Relaxed surfaces of TaTi2 (I4/mmm)

Miller indices refer to the conventional cell with roughly a = 3.2 Å, c = 9.6 Å. A slab's termination, or an adsorbate's site, needn't be the most stable one. Unless it was free, the lattice is the bulk crystal's, which may come from another functional.

A (001) slab (4 Ta and 8 Ti atoms), relaxed in LDA:
12
Lattice="3.2397 0 0 0 3.2397 0 0 0 31.8591" pbc="T T F"
Ti 0 0 7.525
Ta 1.62 1.62 8.95
Ti 0 0 10.477
Ti 1.62 1.62 12.113
Ta 0 0 13.61
Ti 1.62 1.62 15.112
Ti 0 0 16.748
Ta 1.62 1.62 18.249
Ti 0 0 19.746
Ti 1.62 1.62 21.382
Ta 0 0 22.909
Ti 1.62 1.62 24.334

A (103) slab (7 Ta and 14 Ti atoms), relaxed in LDA:
21
Lattice="3.2397 0 0 -1.6198 6.726 0 0 0 28.4054" pbc="T T F"
Ti 0 0.201 7.479
Ta 1.62 2.326 7.713
Ti 0 4.469 7.683
Ta 0 6.441 9.521
Ti 0 1.93 9.806
Ti 1.62 4.177 9.805
Ti 1.62 6.527 11.808
Ti 1.62 2.096 12.043
Ta 0 4.319 12.061
Ti 0 6.243 14.126
Ta 0 1.749 14.203
Ti 1.62 3.981 14.279
Ta 1.62 5.905 16.344
Ti 1.62 1.402 16.363
Ti 0 3.697 16.597
Ti 0 1.567 18.6
Ti 0 6.046 18.6
Ta 1.62 3.783 18.885
Ta 1.62 1.172 20.692
Ti 1.62 5.755 20.723
Ti 0 3.297 20.927

A (105) slab (10 Ta and 20 Ti atoms), relaxed in LDA with the first 12 atoms held:
30
Lattice="3.2397 0 0 -1.6198 9.3393 0 0 0 30.4138" pbc="T T F"
Ti 1.62 2.477 12.289
Ta 0 4.631 12.787
Ti 1.62 6.785 13.285
Ti 0 9.007 13.902
Ta 0 1.821 14.4
Ti 1.62 3.975 14.898
Ti 0 6.197 15.516
Ta 1.62 8.351 16.013
Ti 1.62 1.166 16.511
Ti 0 3.388 17.129
Ta 1.62 5.542 17.627
Ti 0 7.695 18.124
Ti 0 1.564 7.605
Ta 1.62 3.631 8.143
Ti 0 5.778 8.601
Ti 1.62 8.069 8.981
Ta 1.62 0.822 9.556
Ti 0 2.935 10.102
Ti 1.62 5.101 10.589
Ta 0 7.313 11.001
Ti 0 0.113 11.679
Ti 0 0.72 18.734
Ta 1.62 2.86 19.413
Ti 0 5.072 19.824
Ti 1.62 7.237 20.312
Ta 1.62 0.012 20.858
Ti 0 2.104 21.432
Ti 1.62 4.395 21.813
Ta 0 6.541 22.271
Ti 1.62 8.609 22.808

A (110) slab (7 Ta and 14 Ti atoms), relaxed in LDA with the first 9 atoms held:
21
Lattice="4.5816 0 0 -2.2908 4.6502 0 0 0 28.6448" pbc="T T F"
Ta 0 0 12.032
Ti 2.291 1.504 12.032
Ti 0 3.146 12.032
Ta 2.291 0 14.322
Ti 0 1.504 14.322
Ti 2.291 3.146 14.322
Ta 0 0 16.613
Ti 2.291 1.504 16.613
Ti 0 3.146 16.613
Ti 2.291 1.498 7.503
Ti 0 3.152 7.503
Ta 0 0 7.621
Ta 2.291 0 9.729
Ti 0 1.539 9.701
Ti 2.291 3.111 9.701
Ta 2.291 0 18.915
Ti 0 1.539 18.944
Ti 2.291 3.111 18.944
Ta 0 0 21.023
Ti 2.291 1.498 21.142
Ti 0 3.152 21.142
